Relaxed surfaces of YBi6SbS12 (P21/m)

Miller indices refer to the conventional cell with roughly a = 15.9 Å, b = 3.9 Å, c = 15.6 Å, beta = 90.7°. A slab's termination, or an adsorbate's site, needn't be the most stable one. Unless it was free, the lattice is the bulk crystal's, which may come from another functional.

A (001) slab (12 Bi, 24 S, 2 Sb and 2 Y atoms), relaxed in r2SCAN+rVV10:
40
Lattice="3.93 0 0 0 15.9391 0 0 0 31.8719" pbc="T T F"
S 2.948 0.337 8.642
S 0.983 12.379 8.726
S 0.983 8.769 9.429
Bi 0.983 15.038 9.839
Bi 2.948 7.092 9.899
Bi 2.948 11.368 10.209
S 0.983 4.872 10.824
Bi 2.948 2.918 11.016
S 2.948 13.526 11.698
S 0.983 1.105 11.889
S 2.948 7.329 12.45
S 0.983 10.659 12.675
S 2.948 3.607 13.522
Y 0.983 5.63 13.571
Bi 0.983 13.048 13.733
Sb 0.983 1.385 14.408
Bi 2.948 9.617 14.441
S 2.948 15.665 14.515
S 2.948 6.78 15.38
S 2.948 12.161 15.441
S 0.983 4.173 16.431
S 0.983 9.554 16.492
S 0.983 0.669 17.357
Bi 0.983 6.716 17.431
Sb 2.948 14.948 17.464
Bi 2.948 3.286 18.139
Y 2.948 10.703 18.3
S 0.983 12.727 18.35
S 2.948 5.675 19.197
S 0.983 9.004 19.422
S 2.948 15.228 19.983
S 0.983 2.808 20.174
Bi 0.983 13.416 20.856
S 2.948 11.461 21.048
Bi 0.983 4.965 21.663
Bi 2.948 1.296 22.033
Bi 0.983 9.242 21.973
S 2.948 7.565 22.443
S 2.948 3.955 23.146
S 0.983 0.058 23.23

A (10-1) slab (12 Bi, 24 S, 2 Sb and 2 Y atoms), relaxed in r2SCAN+rVV10 with the first 13 atoms held:
40
Lattice="3.93 0 0 0 22.1572 0 0 0 25.8524" pbc="T T F"
S 2.948 4.142 10.878
S 0.983 10.53 11.633
S 0.983 21.485 11.564
Bi 0.983 16.775 11.794
Y 0.983 5.566 12.316
S 2.948 18.666 12.508
S 2.948 7.533 12.72
S 0.983 2.363 13.385
S 0.983 13.417 13.385
Bi 2.948 0.557 13.929
Bi 2.948 11.659 13.913
S 2.948 5.028 14.436
S 2.948 16.071 14.441
S 0.983 14.668 7.532
S 0.983 3.537 7.753
S 2.948 11.408 8.426
Y 2.948 16.127 8.51
S 2.948 0.612 8.594
Bi 2.948 5.273 8.611
S 0.983 17.928 9.401
Bi 0.983 12.737 9.503
Sb 0.983 1.856 9.618
S 0.983 6.95 9.823
Sb 2.948 20.183 10.545
Bi 2.948 8.995 10.592
S 2.948 14.999 10.818
S 0.983 9.788 15.236
S 0.983 20.911 15.178
Bi 0.983 3.631 15.741
Bi 0.983 14.721 15.685
Bi 2.948 18.409 16.045
Bi 2.948 7.499 16.092
S 2.948 1.624 16.366
S 2.948 12.682 16.392
S 0.983 6.187 17.299
S 0.983 17.292 17.365
Bi 0.983 10.723 17.582
Bi 0.983 21.74 17.58
S 2.948 9.065 18.334
S 2.948 20.126 18.302

A (100) slab (12 Bi, 24 S, 2 Sb and 2 Y atoms), relaxed in r2SCAN+rVV10:
40
Lattice="3.93 0 0 0 15.594 0 0 0 32.1864" pbc="T T F"
S 0.983 0.876 7.842
S 2.948 3.786 9.066
S 2.948 7.132 9.195
Sb 2.948 1.302 9.364
Bi 0.983 8.794 9.604
S 2.948 10.983 10.699
Bi 0.983 4.605 10.805
Bi 0.983 13.091 11.169
S 0.983 2.214 11.763
S 2.948 14.739 12.043
S 0.983 8.204 12.131
S 2.948 4.962 12.971
Bi 2.948 9.833 13.097
S 0.983 12.06 13.53
Y 2.948 2.279 13.7
S 0.983 0.25 14.707
Bi 2.948 13.882 14.659
Bi 0.983 5.828 14.944
S 0.983 8.884 15.37
S 0.983 3.238 15.454
S 2.948 11.752 16.732
S 2.948 6.105 16.816
Bi 2.948 9.161 17.243
Bi 0.983 1.107 17.528
S 2.948 14.739 17.479
Y 0.983 12.71 18.486
S 2.948 2.929 18.656
Bi 0.983 5.156 19.089
S 0.983 10.028 19.215
S 0.983 0.25 20.143
S 2.948 6.786 20.055
S 2.948 12.775 20.424
Bi 2.948 1.898 21.018
Bi 2.948 10.384 21.381
S 0.983 4.006 21.487
Bi 2.948 6.195 22.583
Sb 0.983 13.688 22.823
S 0.983 7.857 22.992
S 0.983 11.203 23.121
S 2.948 14.113 24.344

A (312) slab (48 Bi, 96 S, 8 Sb and 8 Y atoms), relaxed in r2SCAN+rVV10 with the first 60 atoms held:
160
Lattice="17.4629 0 0 5.1267 19.1515 0 0 0 27.5081" pbc="T T F"
S 10.294 5.676 11.674
Bi 14.551 17.681 11.674
Sb 11.856 8.356 11.761
S 9.29 18.621 11.758
S 12.093 16.226 11.86
Y 9.45 3.008 12.029
S 3.172 4.725 12.015
S 7.605 0.893 12.147
S 5.003 11.218 12.161
Bi 9.169 15.44 12.21
Bi 18.321 3.404 12.378
S 5.025 7.626 12.426
S 19.885 17.951 12.441
S 6.855 14.119 12.573
Y 18.04 15.836 12.558
S 15.397 2.618 12.728
S 0.738 0.223 12.83
Sb 15.634 10.488 12.826
Bi 12.939 1.163 12.913
S 17.196 13.168 12.914
Bi 2.527 7.109 13.213
S 20.453 14.553 13.165
Bi 4.755 16.98 13.206
S 17.308 5.658 13.266
S 14.606 8.177 13.308
Bi 19.444 11.951 13.464
S 13.598 13.337 13.491
S 10.261 0.658 13.599
S 17.845 9.633 13.596
Bi 14.478 4.889 13.684
Bi 11.243 12.009 13.825
S 7.876 7.265 13.913
S 15.46 16.24 13.909
S 12.123 3.561 14.017
Bi 6.277 4.947 14.044
S 11.115 8.721 14.201
S 8.413 11.24 14.242
S 5.268 2.345 14.344
Bi 5.731 9.79 14.296
Bi 8.63 19.07 14.302
S 8.525 3.73 14.594
Bi 12.782 15.735 14.595
Sb 10.087 6.41 14.682
S 7.521 16.675 14.678
S 10.324 14.28 14.781
Y 7.681 1.062 14.95
S 1.403 2.779 14.936
S 3.234 9.272 15.082
Bi 7.4 13.494 15.13
S 10.963 18.098 15.067
Bi 16.552 1.458 15.298
S 3.256 5.68 15.347
S 18.116 16.005 15.361
S 5.086 12.173 15.493
Y 16.272 13.89 15.479
S 13.628 0.672 15.648
Sb 13.866 8.542 15.747
S 15.427 11.222 15.834
S 21.558 17.429 15.75
Bi 16.297 18.369 15.834
S 17.397 17.296 7.731
S 13.943 0.938 8.15
S 11.326 11.188 8.061
Bi 15.203 16.041 8.148
Bi 10.05 8.859 8.336
S 12.07 15.179 8.432
S 8.881 6.203 8.497
Bi 7.135 3.855 8.742
S 14.556 12.647 8.675
Bi 9.421 13.767 8.738
Bi 11.529 0.499 8.813
S 5.891 1.515 8.815
S 12.159 7.507 8.757
Sb 13.545 10.477 8.894
S 13.958 18.153 8.948
S 4.952 6.535 8.965
S 6.939 12.938 9.039
S 9.456 2.893 9.185
Y 11.199 5.048 9.419
Bi 2.708 5.383 9.513
S 16.601 0.678 9.584
S 6.881 9.348 9.564
S 8.763 16.138 9.637
Bi 11.305 17.349 9.585
S 17.183 4.527 9.719
Y 19.766 17.796 9.713
Bi 15.102 2.78 9.971
S 18.981 15.116 10.011
S 2.472 2.191 10.162
Bi 4.449 8.813 10.181
S 4.718 16.54 10.201
S 19.105 7.558 10.318
Sb 17.36 12.406 10.321
Bi 6.648 19.01 10.386
S 16.357 10.107 10.481
Bi 13.106 13.876 10.648
S 15.465 15.274 10.634
S 12.006 2.578 10.742
Bi 3.819 14.168 10.699
S 19.59 11.56 10.785
Bi 8.004 6.995 10.921
S 9.671 9.224 10.933
Bi 16.462 6.66 10.969
S 13.96 5.479 11.146
Bi 7.376 11.562 11.12
S 17.226 18.245 11.053
Bi 5.103 1.873 11.217
S 10.161 13.191 11.171
S 7.042 4.273 11.328
S 12.871 10.657 11.338
S 12.851 6.241 16.17
S 18.68 12.625 16.18
S 15.56 3.708 16.337
Bi 20.618 15.026 16.291
Bi 18.345 5.336 16.388
S 11.762 11.419 16.362
Bi 9.259 10.238 16.539
S 13.622 17.804 16.455
S 16.05 7.674 16.576
Bi 17.717 9.903 16.587
S 6.131 5.338 16.723
Bi 4.44 2.73 16.809
S 13.715 14.32 16.766
S 10.256 1.624 16.874
Bi 12.615 3.022 16.86
S 9.364 6.791 17.027
Bi 6.737 17.04 17.122
Sb 8.361 4.492 17.187
S 6.616 9.341 17.19
S 3.54 0.358 17.307
Bi 3.81 8.085 17.327
S 5.786 14.707 17.346
S 6.74 1.782 17.497
Bi 10.619 14.118 17.537
S 8.538 12.371 17.79
Y 11.082 18.254 17.795
S 16.959 0.76 17.871
S 18.84 7.55 17.945
S 9.12 16.22 17.924
Bi 19.543 18.7 17.923
Bi 5.55 11.515 17.995
Y 14.522 11.85 18.089
S 16.265 14.005 18.323
S 1.32 3.96 18.469
S 3.306 10.363 18.544
Sb 12.176 6.421 18.614
S 16.89 17.897 18.56
S 19.83 15.383 18.693
Bi 14.192 16.399 18.695
Bi 16.301 3.131 18.771
S 11.165 4.251 18.833
S 13.562 9.391 18.751
Bi 18.587 13.044 18.766
S 16.84 10.695 19.011
S 13.651 1.719 19.076
Bi 15.671 8.039 19.172
Bi 10.518 0.857 19.36
S 14.395 5.71 19.447
S 11.779 15.961 19.358
S 13.451 18.753 19.777

A (31-1) slab (48 Bi, 96 S, 8 Sb and 8 Y atoms), relaxed in r2SCAN+rVV10:
160
Lattice="16.0816 0 0 -3.0768 19.5856 0 0 0 27.4594" pbc="T T F"
Bi 13.617 3.214 7.229
S 5.489 9.925 7.648
S 14.632 0.869 7.663
Bi 9.676 0.147 7.966
Sb 2.057 1.09 8.149
Bi 8.65 10.811 8.124
Bi 0.268 10.391 8.16
S 2.224 3.595 8.274
Bi 3.875 12.055 8.265
S 8.994 13.365 8.385
S 11.462 3.224 8.462
S 4.357 0.798 8.672
S 14.871 4.895 8.728
S 11.115 10.664 8.667
S 4.95 14.313 8.726
S 7.711 1.533 8.754
S 11.631 6.923 8.914
S 14.048 11.39 8.911
S 5.553 17.646 8.864
S 8.01 5.038 8.977
S 1.255 12.719 8.951
Y 1.301 6.272 9.079
S -1.852 14.741 9.138
Bi 8.444 16.106 9.114
S 1.917 16.565 9.078
S -0.704 8.206 9.36
Bi 4.639 3.486 9.528
S 2.24 8.918 9.474
S 8.654 18.952 9.529
S 3.995 6.148 9.567
Y 11.556 13.252 9.602
S 10.917 15.938 9.746
Sb 11.202 19.534 9.897
Bi 4.965 8.996 9.955
Bi 12.812 8.919 10.241
Bi 3.378 18.606 10.233
Bi 12.597 5.007 10.332
Bi 9.057 6.962 10.3
S 1.075 0.534 10.416
Bi -0.74 16.74 10.36
S 7.789 10.131 10.452
Bi 3.024 14.781 10.523
Bi 8.629 3.155 10.645
S 4.499 11.535 10.779
Bi -0.838 12.886 10.772
S 13.899 2.132 10.95
Sb 0.775 2.952 11.128
Bi 7.485 12.732 11.058
S 7.858 15.611 11.548
S 1.128 5.963 11.626
S 3.263 2.991 11.718
S 9.964 12.786 11.788
S 6.376 3.735 11.906
Y 0.528 8.711 11.901
S 10.177 5.347 11.972
S 13.799 6.989 12.003
S 4.17 16.722 11.988
S 12.796 13.615 12.083
S 0.39 15.204 12.086
S 6.955 7.278 12.162
S 10.675 8.932 12.231
S 13.321 17.065 12.249
Bi 7.406 18.46 12.151
S 1.107 18.799 12.224
S 7.83 0.577 12.32
Bi 3.702 5.773 12.358
S 14.382 10.437 12.403
Y 10.605 15.447 12.521
S 10.895 1.483 12.691
S 1.177 11.267 12.674
S 3.249 8.436 12.754
S 9.926 18.164 12.858
Sb 13.319 1.542 13.342
Bi 3.667 11.345 13.336
Bi 5.657 1.29 13.521
S 0.292 2.61 13.546
Bi 11.986 11.119 13.514
S 6.716 12.308 13.547
Bi 11.786 7.138 13.732
Bi 8.031 9.25 13.678
Bi -1.663 19.092 13.727
Bi 2.092 16.98 13.781
S 12.908 4.035 13.913
Bi 7.544 5.355 13.939
S 3.408 13.922 13.912
Bi -1.863 15.112 13.945
Sb -0.119 5.103 14.117
Bi 6.456 14.885 14.124
S 0.198 8.066 14.601
S 6.875 17.794 14.705
S 2.306 5.161 14.769
S 8.946 14.964 14.785
Y -0.481 10.783 14.939
Bi 9.498 0.871 15.101
S 5.37 6.068 15.14
S 11.823 15.794 15.056
S 9.017 7.432 15.235
S 12.884 9.166 15.211
S -0.551 17.298 15.228
Bi 2.718 7.77 15.309
S 3.168 18.952 15.297
S 9.734 11.027 15.373
S 13.409 12.615 15.377
S 3.024 1.298 15.487
S 5.953 9.509 15.472
S 12.406 19.241 15.457
S 6.824 2.91 15.554
Y 9.595 17.519 15.559
S 9.937 3.654 15.741
S 0.159 13.445 15.671
S 12.072 0.681 15.833
S 2.265 10.619 15.911
Sb 12.425 3.693 16.331
Bi 2.639 13.499 16.402
S -0.698 4.512 16.509
Bi 10.962 13.345 16.688
S 5.624 14.695 16.68
Bi 4.572 3.49 16.814
Bi 7.1 11.45 16.936
S 12.125 6.111 17.043
S 2.335 16.1 17.007
Bi 0.604 1.638 17.127
Bi 10.864 9.49 17.099
Bi 6.746 7.624 17.226
Bi -2.688 17.311 17.218
Bi 1.066 19.268 17.16
Bi 5.158 17.234 17.504
Sb 15.003 6.696 17.562
S -0.794 10.292 17.713
S 9.205 0.497 17.892
Bi 8.561 3.159 17.932
S 1.469 7.278 17.93
Y -1.432 12.979 17.857
S 7.884 17.312 17.986
S 10.828 18.024 18.099
Bi 1.68 10.124 18.346
S 11.976 11.489 18.322
Y 11.899 0.373 18.381
S 8.207 9.665 18.381
S 5.19 1.607 18.482
S 8.869 13.511 18.509
S 12.157 14.841 18.548
S -1.507 19.307 18.546
S 4.571 8.585 18.595
S 14.411 1.749 18.732
S 5.489 5.112 18.705
S 5.173 11.917 18.734
S 8.843 5.847 18.787
S -0.992 15.567 18.793
S 1.738 3.421 18.998
S 1.13 12.866 19.074
S 10.976 3.05 19.185
Bi 6.249 14.175 19.194
Sb 11.143 5.554 19.311
Bi 1.474 15.42 19.335
Bi 9.855 15.839 19.3
Bi 3.524 6.497 19.493
S 14.649 5.776 19.796
S 4.634 16.305 19.812
Bi -0.417 3.431 20.231

A (212) slab (48 Bi, 96 S, 8 Sb and 8 Y atoms), relaxed in r2SCAN+rVV10 with the first 58 atoms held:
160
Lattice="17.4629 0 0 3.3578 17.4517 0 0 0 28.1925" pbc="T T F"
Bi 8.046 9.044 11.763
S 12.03 4.741 12.042
S 13.892 7.673 11.969
S 6.855 16.411 11.982
Bi 1.397 1.885 12.129
Sb 11.856 10.593 12.147
S 5.003 13.481 12.063
S 7.037 6.529 12.494
S 10.294 7.936 12.509
S 17.196 15.53 12.478
S 20.453 16.937 12.494
Sb 15.634 12.873 12.84
S 12.102 1.274 12.945
Bi 5.272 4.129 12.859
S 5.025 9.985 12.925
S 3.172 7.055 13.005
S 13.598 15.793 13.019
Bi 19.444 14.422 13.224
Y 9.45 5.365 13.306
S 4.163 1.831 13.631
Bi 18.321 5.814 13.584
Bi 11.243 14.54 13.57
Bi 9.425 0.89 13.706
S 14.606 10.675 13.702
S 17.845 12.159 13.742
S 7.605 3.299 13.776
Bi 2.527 9.606 13.787
S 15.397 5.098 14.06
S 17.308 8.185 14.082
S 8.413 13.851 14.11
S 10.324 16.938 14.132
S 14.759 1.285 14.416
Bi 5.731 12.43 14.406
Bi 12.939 3.694 14.487
S 7.876 9.878 14.451
S 11.115 11.361 14.491
S 0.738 2.754 14.562
Bi 14.478 7.496 14.623
Bi 7.4 16.222 14.609
Y 16.272 16.671 14.886
Bi 6.277 7.614 14.968
S 10.261 3.311 15.247
S 12.123 6.243 15.174
S 5.086 14.981 15.187
Bi 17.091 0.455 15.334
S 3.234 12.051 15.268
Sb 10.087 9.163 15.352
S 5.268 5.099 15.699
S 8.525 6.506 15.714
S 15.427 14.1 15.683
S 18.684 15.507 15.699
Sb 13.866 11.443 16.045
Bi 3.503 2.699 16.064
S 3.256 8.555 16.13
S 1.403 5.625 16.21
S 11.829 14.364 16.224
S 13.691 17.296 16.15
Bi 17.675 12.992 16.429
S 18.949 7.883 7.617
S 12.176 16.913 7.693
S 17.854 4.227 7.853
Bi 16.717 6.524 8.113
S 11.232 12.866 8.084
S 4.313 5.613 8.285
S 14.533 14.316 8.333
Bi 9.537 15.417 8.301
Bi 18.106 10.164 8.514
Bi 7.791 1.579 8.573
S 7.048 14.709 8.688
S 5.449 0.511 8.771
S 13.455 6.105 8.847
S 15.757 9.319 8.804
Bi 9.891 10.721 8.802
Y 16.638 2.177 8.951
Sb 13.497 12.25 8.99
Bi 3.612 3.382 9.141
S 8.804 7.943 9.244
S 19.06 17.045 9.248
S 1.51 0.962 9.391
S 11.979 9.44 9.416
S 4.994 8.502 9.613
S 13.959 2.617 9.721
S 15.536 17.301 9.713
Bi 7.092 6.019 9.843
S 6.885 11.288 9.856
Sb 17.309 14.499 10.017
Bi 13.29 16.007 10.018
Bi 2.861 7.166 10.059
Bi 3.831 16.113 10.143
Y 11.233 6.903 10.193
Bi 11.452 2.225 10.495
S 5.951 3.274 10.482
S 9.341 4.81 10.509
Bi 4.492 10.91 10.543
S 16.357 12.22 10.546
S 19.555 13.679 10.568
S 17.098 6.51 10.708
S 19.039 9.594 10.841
S 10.186 15.316 10.796
S 8.769 1.035 10.911
Bi 14.484 5.165 10.962
Bi 7.442 13.708 11.018
S 2.514 4.182 11.337
S 9.611 11.35 11.352
S 12.858 12.8 11.378
S 16.526 2.779 11.478
Bi 16.251 8.901 11.473
Bi 5.8 0.203 11.612
Y 14.653 0.705 11.638
Y 7.711 3.879 16.554
Bi 16.564 4.382 16.581
S 5.837 1.806 16.714
Bi 9.471 13.135 16.72
S 12.863 9.236 16.815
S 16.11 10.686 16.84
S 2.386 0.402 16.855
Bi 18.279 8.328 17.175
Bi 11.237 16.871 17.23
S 13.595 3.549 17.281
S 15.535 6.72 17.396
S 6.683 12.442 17.352
S 8.623 15.526 17.484
S 6.167 8.357 17.625
S 9.364 9.816 17.647
Bi 3.766 11.127 17.65
S 16.413 1.311 17.71
Bi 10.912 2.359 17.698
S 16.38 17.227 17.684
Bi 4.427 5.923 18.05
Y 14.488 15.133 18
Bi 5.397 14.87 18.133
Bi 12.431 6.029 18.175
Sb 8.412 7.537 18.176
S 18.836 10.748 18.337
Bi 18.63 16.017 18.35
S 8.404 1.968 18.472
S 10.185 4.735 18.48
S 3.264 13.534 18.58
S 3.391 3.622 18.801
S 13.742 12.596 18.777
S 6.661 4.991 18.945
S 16.917 14.093 18.948
Bi 1.288 1.203 19.051
Y 5.725 2.408 19.242
Sb 12.224 9.786 19.202
S 12.266 15.931 19.346
S 16.914 4.073 19.421
Bi 15.831 11.315 19.39
S 9.964 12.717 19.388
S 18.673 7.327 19.504
Bi 14.572 3.005 19.619
Bi 7.615 11.872 19.678
Bi 16.184 6.619 19.892
S 11.189 7.72 19.86
S 3.945 16.423 19.908
S 14.489 9.17 20.108
Bi 9.004 15.512 20.079
S 4.51 0.358 20.339
S 13.545 5.123 20.5
S 6.773 14.154 20.575

A (311) slab (48 Bi, 96 S, 8 Sb and 8 Y atoms), relaxed in r2SCAN+rVV10 with the first 66 atoms held:
160
Lattice="16.0816 0 0 2.6858 19.643 0 0 0 28.0094" pbc="T T F"
S 4.403 2.167 11.761
S 1.145 0.326 11.92
S 10.713 10.033 11.895
Bi 5.385 9.213 12.146
Bi 14.601 19.04 12.098
Bi 9.458 7.528 12.198
Sb 13.114 9.448 12.219
Bi 6.364 19.285 12.214
S 1.358 4.187 12.27
S 11.898 6.594 12.283
S 10.817 14.035 12.312
Y 18.389 17.633 12.262
S 4.928 16.654 12.37
S 8.842 4.812 12.547
S 2.953 7.431 12.605
S 17.953 14.872 12.635
S 12.411 17.279 12.647
Bi 7.406 2.181 12.704
Y 11.462 3.832 12.655
Sb 16.737 12.018 12.698
Bi 4.312 13.938 12.72
Bi 15.251 2.426 12.819
Bi 8.385 12.253 12.771
S 9.939 1.496 12.997
S 3.056 11.432 13.022
S 16.1 9.583 13.244
S 9.367 19.298 13.157
Bi 16.442 6.297 13.48
Bi 9.717 16.118 13.471
S 5.125 4.734 13.834
S 14.526 14.566 13.847
S 12.823 1.566 13.943
S 6.657 7.837 14.048
S 6.153 11.401 13.962
S 16.068 17.672 14.066
S 14.365 4.672 14.162
S 7.684 14.505 14.175
Bi 3.093 3.12 14.538
Bi 12.449 12.941 14.529
S 12.79 9.655 14.766
S 6.128 19.583 14.853
S 9.753 7.806 14.987
S 2.87 17.742 15.012
Bi 4.425 6.985 15.239
Bi 13.64 16.812 15.19
Bi 8.497 5.3 15.29
Sb 12.154 7.22 15.311
Bi 5.403 17.057 15.306
S 0.398 1.959 15.362
S 10.938 4.366 15.375
S 9.856 11.807 15.404
Y 17.429 15.406 15.354
S 3.967 14.427 15.462
S 7.882 2.584 15.639
Y 10.501 1.605 15.747
S 1.992 5.204 15.697
S 16.993 12.644 15.727
S 11.451 15.051 15.739
Sb 15.777 9.79 15.79
Bi 3.352 11.71 15.812
Bi 9.131 19.597 15.796
Bi 14.29 0.198 15.911
Bi 7.424 10.025 15.863
S 2.096 9.205 16.114
S 11.664 18.912 16.089
S 8.407 17.071 16.249
S 7.109 9.319 7.518
S 16.729 19.126 7.714
S 8.676 12.464 7.875
S 15.405 2.453 8
Bi 5.273 7.822 8.359
Bi 14.824 17.578 8.455
S 2.253 2.51 8.895
S 5.493 4.399 8.883
S 11.703 12.255 8.889
Bi 13.203 1.685 9.024
Bi 6.608 11.467 8.953
S 14.749 14.074 8.982
S 2.444 6.36 9.122
Bi 4.84 1.982 9.224
S 12.863 8.741 9.189
Bi 10.539 9.84 9.224
S 11.889 16.211 9.192
S 5.838 18.901 9.216
Y 0.563 0.259 9.251
Sb 14.087 11.773 9.272
S 9.826 7.008 9.486
S 3.97 9.656 9.545
S 2.827 17.113 9.566
S 13.48 19.455 9.556
Bi 16.668 4.422 9.659
Bi 9.613 14.211 9.721
S 10.928 3.799 9.84
Y 12.402 6.146 9.829
Bi 5.284 16.446 9.781
Bi 8.428 4.519 9.887
S 4.032 13.652 10.019
Sb 17.735 14.199 10.019
S 7.74 1.873 10.151
S 17.128 11.768 10.27
Bi 1.621 8.357 10.539
Bi 10.987 18.182 10.566
S 6.178 7.008 10.746
S 15.604 16.795 10.83
S 13.739 3.754 10.945
S 7.224 13.629 10.912
S 15.391 6.854 11.021
S 7.644 10.087 10.982
S 8.759 16.717 11.011
S 14.346 0.301 11.057
Bi 4.19 5.295 11.201
Bi 13.453 15.089 11.192
S 13.787 11.856 11.786
S 15.103 7.382 16.223
Bi 15.438 4.149 16.817
Bi 8.619 13.943 16.808
S 4.05 2.521 16.998
S 5.166 9.151 17.027
S 13.5 12.385 16.989
S 14.545 18.937 16.952
S 5.585 5.609 17.097
S 15.152 15.484 17.065
S 13.287 2.443 17.18
S 6.631 12.23 17.263
Bi 1.822 1.057 17.443
Bi 11.189 10.881 17.47
S 11.763 7.47 17.74
S 5.069 17.365 17.858
Sb 11.156 5.039 17.99
S 8.777 5.587 17.99
Bi 4.382 14.719 18.122
Bi 7.525 2.792 18.228
Y 16.488 13.092 18.18
S 17.963 15.439 18.169
Bi 3.197 5.027 18.289
S 9.983 2.125 18.444
Bi 12.223 14.816 18.35
S 8.839 9.582 18.465
S 2.983 12.23 18.524
S 18.097 19.426 18.453
Sb 14.804 7.465 18.737
S 6.971 0.337 18.794
S 0.921 3.028 18.817
Bi 2.27 9.398 18.785
S 16.028 10.497 18.82
Bi 7.97 17.256 18.785
Y 12.246 18.979 18.759
S 10.365 12.878 18.888
S 14.142 5.164 19.028
Bi 15.688 17.553 18.985
S 1.107 6.983 19.121
Bi 6.201 7.771 19.056
S 7.317 14.839 19.126
S 10.556 16.728 19.115
Bi 14.067 1.661 19.554
Bi 7.536 11.416 19.65
S 13.486 16.785 20.009
S 4.134 6.774 20.134
S 12.162 0.112 20.295
S 5.701 9.919 20.492

A (210) slab (36 Bi, 72 S, 6 Sb and 6 Y atoms), relaxed in r2SCAN+rVV10 with the first 48 atoms held:
120
Lattice="15.594 0 0 -0.2016 17.7706 0 0 0 25.383" pbc="T T F"
S 12.258 0.951 10.684
S 14.957 5.36 10.667
S 4.283 9.795 10.663
S 7.088 14.265 10.677
S 0.435 1.981 11.191
S 3.134 6.39 11.175
S 8.103 10.847 11.182
S 10.907 15.316 11.195
Bi 6.022 2.184 11.291
Sb 13.772 11.061 11.287
S 11.296 11.317 11.413
S 3.409 2.528 11.461
S 9.119 2.688 11.54
S 1.258 11.696 11.601
S 7.019 7.608 11.775
S 14.732 16.508 11.783
S 13.013 8.148 12.042
Bi 2.105 8.56 12.245
S 4.834 17.253 12.15
Bi 9.773 17.44 12.242
Bi 1.372 4.527 12.447
Bi 10.496 8.783 12.355
Bi 8.894 13.391 12.437
Y 2.334 0.138 12.474
Bi 14.021 1.076 12.936
Y 13.058 5.464 12.909
Bi 6.296 9.982 12.946
Bi 4.694 14.591 13.028
Bi 5.418 5.933 13.141
Bi 13.086 14.813 13.138
S 10.357 6.121 13.233
S 2.178 15.225 13.341
S 0.459 6.865 13.6
S 8.172 15.766 13.608
S 6.274 2.915 13.843
S 13.933 11.677 13.782
S 11.983 3.075 13.922
S 3.895 12.057 13.969
Bi 9.371 3.419 14.092
Sb 1.419 12.313 14.096
S 14.957 3.622 14.192
S 4.283 8.057 14.188
S 7.088 12.527 14.201
S 12.057 16.984 14.208
S 0.435 0.243 14.716
S 3.134 4.651 14.699
S 8.103 9.108 14.706
S 10.907 13.578 14.72
S 3.188 8.055 7.519
S 10.892 16.961 7.617
S 0.574 3.653 7.715
S 8.325 12.611 7.727
Bi 6.076 3.717 7.92
S 3.519 4.346 7.906
S 11.336 13.12 7.898
S 9.015 3.821 7.995
Sb 13.686 12.463 7.97
S 14.955 0.559 8.103
S 6.991 9.429 8.088
S 1.244 12.808 8.163
S 12.978 10.078 8.447
S 5.127 1.381 8.475
Bi 1.838 6.135 8.762
Bi 10.183 1.265 8.925
Bi 2.271 10.113 8.873
Bi 10.343 10.742 8.948
Bi 9.391 15.025 8.929
Y 2.396 2.017 8.996
Bi 14.349 2.882 9.27
Bi 6.522 11.81 9.268
Bi 5.558 7.873 9.405
Bi 13.246 16.764 9.402
Y 13.037 7.316 9.646
S 10.458 7.983 9.63
Bi 4.645 16.366 9.727
S 2.207 17.11 9.736
S 0.465 8.603 10.019
S 8.21 17.455 10.021
Bi 9.328 5.031 10.213
S 6.266 4.628 10.316
S 11.967 4.914 10.297
S 13.914 13.357 10.299
Sb 1.343 13.886 10.285
S 3.897 13.878 10.385
S 11.294 9.495 14.998
S 3.426 0.688 15.086
S 9.126 0.975 15.067
Sb 13.848 9.487 15.098
S 1.277 10.016 15.084
Bi 6.064 0.572 15.17
S 6.981 5.919 15.362
S 14.725 14.77 15.364
S 12.984 6.263 15.647
Bi 10.546 7.007 15.656
Y 2.154 16.057 15.737
S 4.733 15.391 15.753
Bi 1.945 6.609 15.981
Bi 9.633 15.501 15.978
Bi 1.044 2.721 16.113
Bi 8.669 11.563 16.114
Y 12.996 3.586 16.387
Bi 4.847 12.632 16.435
Bi 5.209 4.338 16.458
Bi 5.8 8.349 16.454
Bi 12.92 13.26 16.51
Bi 13.353 17.238 16.621
S 10.265 4.222 16.908
S 2.213 13.295 16.936
S 13.947 10.565 17.22
S 0.437 5.044 17.28
S 8.2 13.944 17.295
S 6.377 1.781 17.388
Sb 1.505 10.911 17.413
S 11.873 1.256 17.477
Bi 9.316 1.886 17.463
S 3.855 10.253 17.485
S 14.818 1.95 17.668
S 6.866 10.762 17.656
S 4.298 6.413 17.766
S 12.003 15.319 17.864
